Relaxed surfaces of K8HfMo6O24 (P21/c)

Miller indices refer to the conventional cell with roughly a = 10.2 Å, b = 11.8 Å, c = 13.1 Å, beta = 118.8°. A slab's termination, or an adsorbate's site, needn't be the most stable one. Unless it was free, the lattice is the bulk crystal's, which may come from another functional.

A (100) slab with H2O added as an adsorbate (2 H, 2 Hf, 16 K, 12 Mo and 49 O atoms), relaxed in r2SCAN with the first 18 atoms held:
81
Lattice="11.8054 0 0 0 13.0683 0 0 0 25.2332" pbc="T T F"
O 5.845 2.625 6.656
O 0.053 9.146 6.657
K 8.31 2.475 7.865
K 9.395 9.002 7.872
O 3.433 1.675 7.97
Mo 4.791 2.794 8.014
O 9.886 6.51 8.002
O 2.465 8.203 7.972
Mo 1.108 9.321 8.014
O 7.79 13.059 7.983
O 4.291 4.467 8.145
O 1.608 10.995 8.139
K 0.793 1.946 8.305
K 5.105 8.478 8.307
O 11.688 4.376 8.357
O 6.008 10.912 8.353
Mo 7.199 11.92 9.139
Mo 10.498 5.378 9.154
K 2.299 5.656 9.289
K 3.614 12.154 9.26
O 5.849 2.478 9.503
O 0.053 9.005 9.504
O 10.205 1.436 9.632
O 7.477 7.993 9.62
O 9.144 4.395 9.7
O 8.559 10.938 9.664
K 6.533 5.172 10.115
K 11.16 11.68 10.141
O 1.245 0.39 10.497
O 11.382 6.284 10.514
O 4.662 6.963 10.537
O 6.336 12.8 10.531
O 1.937 3.124 10.619
O 4.005 9.683 10.673
O 3.916 1.074 11.299
Mo 9.664 1.616 11.29
Mo 8.033 8.173 11.274
Mo 2.159 1.576 11.404
Hf 5.905 1.588 11.363
O 7.894 2.087 11.413
O 1.994 7.705 11.373
Hf 11.795 8.151 11.384
O 9.795 8.638 11.395
Mo 3.772 8.147 11.471
O 9.899 0.079 12.081
O 7.804 6.634 12.076
O 10.567 2.815 12.19
O 7.144 9.357 12.206
O 5.424 3.441 12.256
O 0.381 10.015 12.255
K 0.655 4.594 12.542
K 5.265 11.12 12.654
O 3.286 5.449 12.889
O 1.625 1.733 13.059
O 4.344 8.326 13.12
O 5.953 0.75 13.244
O 11.687 7.221 13.226
O 2.683 11.789 13.155
K 8.126 4.066 13.396
K 9.503 10.726 13.486
Mo 4.521 4.404 13.556
Mo 1.253 10.892 13.65
O 5.71 5.373 14.387
O 0.108 11.983 14.388
K 11.116 1.465 14.511
K 6.859 7.735 14.468
O 9.774 5.519 14.637
Mo 7.017 0.461 14.735
O 8.395 1.554 14.736
O 3.722 3.378 14.722
O 7.478 11.843 14.663
K 3.5 0.78 14.823
Mo 10.668 7.005 14.76
K 2.406 7.275 14.795
O 1.734 9.722 14.829
O 9.545 8.345 14.941
H 1.9 3.769 15.21
O 0.933 3.906 15.204
H 0.73 4.624 15.823
O 0.025 6.836 16.047
O 5.957 0.715 16.077

A (100) slab with H2O added as an adsorbate (2 H, 2 Hf, 16 K, 12 Mo and 49 O atoms), relaxed in r2SCAN with the first 18 atoms held:
81
Lattice="11.8054 0 0 0 13.0683 0 0 0 25.2332" pbc="T T F"
O 5.845 2.625 6.656
O 0.053 9.146 6.657
K 8.31 2.475 7.865
K 9.395 9.002 7.872
O 3.433 1.675 7.97
Mo 4.791 2.794 8.014
O 9.886 6.51 8.002
O 2.465 8.203 7.972
Mo 1.108 9.321 8.014
O 7.79 13.059 7.983
O 4.291 4.467 8.145
O 1.608 10.995 8.139
K 0.793 1.946 8.305
K 5.105 8.478 8.307
O 11.688 4.376 8.357
O 6.008 10.912 8.353
Mo 7.199 11.92 9.139
Mo 10.498 5.378 9.154
K 2.294 5.642 9.307
K 3.61 12.162 9.26
O 5.853 2.481 9.502
O 0.047 9.005 9.501
O 10.19 1.418 9.626
O 7.489 7.97 9.627
O 9.144 4.394 9.696
O 8.557 10.934 9.661
K 6.535 5.164 10.115
K 11.157 11.686 10.124
O 1.236 0.399 10.501
O 11.376 6.283 10.522
O 4.668 6.964 10.543
O 6.338 12.802 10.531
O 1.928 3.132 10.63
O 4.004 9.686 10.659
O 3.915 1.084 11.284
Mo 9.654 1.598 11.287
Mo 8.033 8.155 11.284
Mo 2.157 1.581 11.407
Hf 5.902 1.591 11.362
O 7.89 2.093 11.419
O 1.996 7.7 11.35
Hf 11.796 8.153 11.378
O 9.795 8.628 11.412
Mo 3.768 8.152 11.461
O 9.875 0.057 12.072
O 7.797 6.62 12.09
O 10.575 2.786 12.18
O 7.132 9.344 12.197
O 0.391 10.021 12.238
O 5.419 3.446 12.256
K 0.624 4.575 12.593
K 5.264 11.128 12.631
O 3.273 5.436 12.923
O 1.636 1.736 13.066
O 4.322 8.338 13.116
O 2.677 11.828 13.103
O 5.944 0.753 13.244
O 11.725 7.257 13.238
K 8.128 4.072 13.405
K 9.504 10.69 13.485
Mo 4.525 4.398 13.567
Mo 1.265 10.916 13.62
O 5.716 5.371 14.389
K 6.756 7.783 14.446
O 0.11 11.992 14.364
K 11.115 1.47 14.515
O 9.99 5.353 14.562
O 7.474 11.825 14.632
Mo 7.013 0.443 14.727
O 8.387 1.538 14.744
O 3.75 3.358 14.74
Mo 10.678 6.943 14.734
K 3.495 0.768 14.832
K 2.382 7.301 14.789
O 1.777 9.767 14.806
O 9.426 8.169 14.878
H 1.976 3.678 15.216
O 1.005 3.79 15.236
H 0.798 4.469 15.889
O 5.957 0.676 16.077
O 11.798 6.902 16.062

A (100) slab with H2O added as an adsorbate (2 H, 2 Hf, 16 K, 12 Mo and 49 O atoms), relaxed in r2SCAN with the first 18 atoms held:
81
Lattice="11.8054 0 0 0 13.0683 0 0 0 25.2332" pbc="T T F"
O 5.845 2.625 6.656
O 0.053 9.146 6.657
K 8.31 2.475 7.865
K 9.395 9.002 7.872
O 3.433 1.675 7.97
Mo 4.791 2.794 8.014
O 9.886 6.51 8.002
O 2.465 8.203 7.972
Mo 1.108 9.321 8.014
O 7.79 13.059 7.983
O 4.291 4.467 8.145
O 1.608 10.995 8.139
K 0.793 1.946 8.305
K 5.105 8.478 8.307
O 11.688 4.376 8.357
O 6.008 10.912 8.353
Mo 7.199 11.92 9.139
Mo 10.498 5.378 9.154
K 2.293 5.648 9.297
K 3.6 12.167 9.281
O 5.855 2.477 9.499
O 0.052 9.001 9.501
O 10.215 1.431 9.609
O 7.489 7.977 9.61
O 9.145 4.39 9.696
O 8.561 10.942 9.665
K 6.536 5.178 10.1
K 11.175 11.685 10.117
O 1.24 0.42 10.525
O 11.374 6.278 10.523
O 4.665 6.975 10.523
O 6.326 12.8 10.528
O 1.919 3.15 10.646
O 3.965 9.686 10.666
O 3.913 1.134 11.325
Mo 9.681 1.618 11.269
Mo 8.029 8.167 11.268
Mo 2.147 1.608 11.436
Hf 5.916 1.594 11.358
O 7.912 2.074 11.4
O 1.985 7.672 11.367
Hf 11.79 8.146 11.382
O 9.792 8.639 11.389
Mo 3.756 8.143 11.46
O 9.927 0.086 12.071
O 7.793 6.632 12.073
O 10.583 2.819 12.168
O 5.507 3.458 12.247
O 7.123 9.362 12.169
O 0.401 10.02 12.224
K 0.658 4.619 12.624
K 5.245 11.126 12.627
O 3.36 5.434 12.879
O 1.605 1.777 13.092
O 4.325 8.331 13.107
O 2.654 11.876 13.065
O 5.956 0.743 13.237
O 11.687 7.273 13.246
K 8.193 4.114 13.395
K 9.498 10.692 13.441
Mo 4.603 4.409 13.55
Mo 1.285 10.908 13.6
K 11.048 1.328 14.426
O 5.785 5.385 14.378
K 6.714 7.825 14.432
O 0.112 11.934 14.392
O 7.502 11.837 14.635
Mo 7.021 0.448 14.725
O 8.389 1.553 14.74
O 3.827 3.363 14.721
O 9.969 5.418 14.681
Mo 10.619 7.034 14.749
K 3.522 0.786 14.793
K 2.325 7.244 14.773
O 9.338 8.24 14.774
O 1.87 9.761 14.75
O 1.394 4.558 15.232
H 2.227 4.049 15.293
O 5.96 0.675 16.071
H 1.058 4.719 16.118
O 11.68 7.159 16.109

A (100) slab with NH3 added as an adsorbate (3 H, 2 Hf, 16 K, 12 Mo, 1 N and 48 O atoms), relaxed in r2SCAN with the first 18 atoms held:
82
Lattice="11.8054 0 0 0 13.0683 0 0 0 25.2332" pbc="T T F"
O 5.845 2.625 6.656
O 0.053 9.146 6.657
K 8.31 2.475 7.865
K 9.395 9.002 7.872
O 3.433 1.675 7.97
Mo 4.791 2.794 8.014
O 9.886 6.51 8.002
O 2.465 8.203 7.972
Mo 1.108 9.321 8.014
O 7.79 13.059 7.983
O 4.291 4.467 8.145
O 1.608 10.995 8.139
K 0.793 1.946 8.305
K 5.105 8.478 8.307
O 11.688 4.376 8.357
O 6.008 10.912 8.353
Mo 7.199 11.92 9.139
Mo 10.498 5.378 9.154
K 2.291 5.645 9.277
K 3.603 12.175 9.282
O 5.863 2.476 9.491
O 0.053 8.997 9.501
O 10.207 1.444 9.62
O 7.488 7.97 9.613
O 9.145 4.393 9.698
O 8.561 10.938 9.666
K 6.534 5.166 10.116
K 11.168 11.692 10.119
O 1.222 0.427 10.54
O 11.378 6.273 10.525
O 4.652 6.951 10.544
O 6.333 12.807 10.526
O 1.909 3.154 10.637
O 3.975 9.678 10.668
O 3.906 1.133 11.288
Mo 9.673 1.622 11.281
Mo 8.034 8.166 11.268
Mo 2.146 1.615 11.435
Hf 5.903 1.611 11.364
O 7.905 2.079 11.417
O 1.987 7.659 11.375
Hf 11.791 8.141 11.374
O 9.797 8.643 11.391
Mo 3.755 8.138 11.465
O 9.915 0.083 12.071
O 7.812 6.634 12.08
O 10.57 2.821 12.188
O 5.482 3.485 12.205
O 7.12 9.356 12.168
O 0.409 10.002 12.226
K 0.661 4.586 12.613
K 5.25 11.142 12.625
O 2.645 11.89 13.042
O 1.62 1.808 13.094
O 3.239 5.328 13.084
O 4.32 8.31 13.115
O 5.919 0.764 13.241
O 11.691 7.245 13.239
K 8.191 4.109 13.404
K 9.497 10.718 13.42
Mo 4.618 4.363 13.599
Mo 1.302 10.896 13.594
O 5.804 5.386 14.373
K 6.724 7.817 14.427
O 0.125 11.896 14.405
K 11.023 1.278 14.47
O 7.488 11.85 14.593
Mo 6.972 0.449 14.733
O 9.962 5.445 14.72
Mo 10.633 7.064 14.746
O 1.928 9.759 14.735
O 8.321 1.576 14.795
O 4.056 3.218 14.762
K 2.385 7.267 14.834
O 9.369 8.282 14.774
K 3.43 0.757 14.891
O 5.908 0.597 16.086
H 10.578 4.053 16.054
O 11.722 7.188 16.083
N 10.851 3.203 16.551
H 9.994 2.854 16.97
H 11.431 3.508 17.325

A (100) slab with NH3 added as an adsorbate (3 H, 2 Hf, 16 K, 12 Mo, 1 N and 48 O atoms), relaxed in r2SCAN with the first 18 atoms held:
82
Lattice="11.8054 0 0 0 13.0683 0 0 0 25.2332" pbc="T T F"
O 5.845 2.625 6.656
O 0.053 9.146 6.657
K 8.31 2.475 7.865
K 9.395 9.002 7.872
O 3.433 1.675 7.97
Mo 4.791 2.794 8.014
O 9.886 6.51 8.002
O 2.465 8.203 7.972
Mo 1.108 9.321 8.014
O 7.79 13.059 7.983
O 4.291 4.467 8.145
O 1.608 10.995 8.139
K 0.793 1.946 8.305
K 5.105 8.478 8.307
O 11.688 4.376 8.357
O 6.008 10.912 8.353
Mo 7.199 11.92 9.139
Mo 10.498 5.378 9.154
K 2.291 5.643 9.284
K 3.604 12.178 9.279
O 5.861 2.475 9.491
O 0.047 8.998 9.498
O 10.208 1.436 9.618
O 7.494 7.97 9.614
O 9.146 4.392 9.696
O 8.56 10.939 9.667
K 6.535 5.166 10.113
K 11.17 11.691 10.119
O 1.225 0.427 10.545
O 11.374 6.271 10.529
O 4.663 6.957 10.549
O 6.331 12.808 10.525
O 1.908 3.157 10.641
O 3.976 9.682 10.664
O 3.906 1.134 11.297
Mo 9.673 1.616 11.278
Mo 8.036 8.164 11.271
Mo 2.146 1.619 11.438
Hf 5.904 1.611 11.364
O 7.906 2.079 11.413
O 1.991 7.657 11.352
Hf 11.796 8.143 11.37
O 9.8 8.637 11.399
Mo 3.754 8.143 11.461
O 9.911 0.078 12.071
O 7.809 6.63 12.078
O 10.575 2.813 12.183
O 5.486 3.486 12.205
O 7.121 9.353 12.171
O 0.42 10.006 12.214
K 0.649 4.587 12.624
K 5.253 11.145 12.621
O 1.62 1.806 13.098
O 3.24 5.328 13.08
O 4.308 8.319 13.115
O 2.653 11.877 13.071
O 5.926 0.764 13.241
O 11.718 7.262 13.243
K 8.192 4.113 13.396
K 9.496 10.705 13.425
Mo 4.618 4.364 13.597
Mo 1.299 10.886 13.599
O 5.802 5.389 14.373
K 6.718 7.82 14.425
O 0.113 11.885 14.4
K 11.023 1.267 14.465
O 7.5 11.856 14.598
Mo 6.977 0.453 14.735
O 10.019 5.413 14.681
Mo 10.651 7.048 14.739
O 1.9 9.74 14.743
O 8.321 1.586 14.801
O 4.055 3.219 14.76
K 2.399 7.26 14.848
O 9.364 8.243 14.773
K 3.435 0.756 14.891
O 5.911 0.599 16.087
H 10.553 4.018 16.086
O 11.726 7.174 16.086
N 10.752 3.142 16.57
H 9.847 2.783 16.861
H 11.244 3.392 17.42

A (100) slab (2 Hf, 16 K, 12 Mo and 48 O atoms), relaxed in r2SCAN with the first 18 atoms held:
78
Lattice="11.8054 0 0 0 13.0683 0 0 0 25.2332" pbc="T T F"
O 5.845 2.625 6.656
O 0.053 9.146 6.657
K 8.31 2.475 7.865
K 9.395 9.002 7.872
O 3.433 1.675 7.97
Mo 4.791 2.794 8.014
O 9.886 6.51 8.002
O 2.465 8.203 7.972
Mo 1.108 9.321 8.014
O 7.79 13.059 7.983
O 4.291 4.467 8.145
O 1.608 10.995 8.139
K 0.793 1.946 8.305
K 5.105 8.478 8.307
O 11.688 4.376 8.357
O 6.008 10.912 8.353
Mo 7.199 11.92 9.139
Mo 10.498 5.378 9.154
K 2.292 5.644 9.285
K 3.602 12.177 9.284
O 5.857 2.472 9.493
O 0.043 9.003 9.495
O 10.2 1.425 9.617
O 7.499 7.962 9.622
O 9.148 4.389 9.694
O 8.56 10.939 9.667
K 6.538 5.156 10.12
K 11.165 11.689 10.118
O 11.374 6.272 10.529
O 6.328 12.809 10.523
O 1.221 0.425 10.553
O 4.673 6.955 10.554
O 1.903 3.151 10.658
O 3.991 9.681 10.658
O 3.899 1.134 11.317
Mo 9.664 1.609 11.277
O 1.996 7.664 11.324
Mo 8.039 8.143 11.28
Hf 5.9 1.61 11.366
O 7.901 2.085 11.414
Hf 11.801 8.144 11.369
O 9.801 8.623 11.411
Mo 2.137 1.613 11.455
Mo 3.759 8.144 11.456
O 9.897 0.071 12.074
O 7.807 6.606 12.078
O 10.58 2.796 12.181
O 5.478 3.481 12.208
O 7.125 9.332 12.183
O 0.419 10.015 12.209
K 0.635 4.599 12.618
K 5.262 11.133 12.613
O 1.602 1.794 13.115
O 3.24 5.342 13.068
O 4.297 8.325 13.115
O 2.656 11.88 13.061
O 5.939 0.75 13.239
O 11.757 7.285 13.242
K 8.199 4.11 13.442
K 9.505 10.647 13.447
Mo 4.605 4.365 13.593
Mo 1.294 10.901 13.592
K 11.005 1.274 14.429
O 5.791 5.377 14.383
K 6.697 7.809 14.432
O 0.109 11.912 14.385
O 10.188 5.294 14.592
O 7.503 11.821 14.582
Mo 7.005 0.426 14.718
O 4.019 3.222 14.747
Mo 10.692 6.966 14.723
O 1.887 9.76 14.745
O 8.364 1.543 14.763
O 9.336 8.087 14.766
K 3.484 0.741 14.867
K 2.409 7.277 14.867
O 5.952 0.591 16.077
O 11.747 7.133 16.08
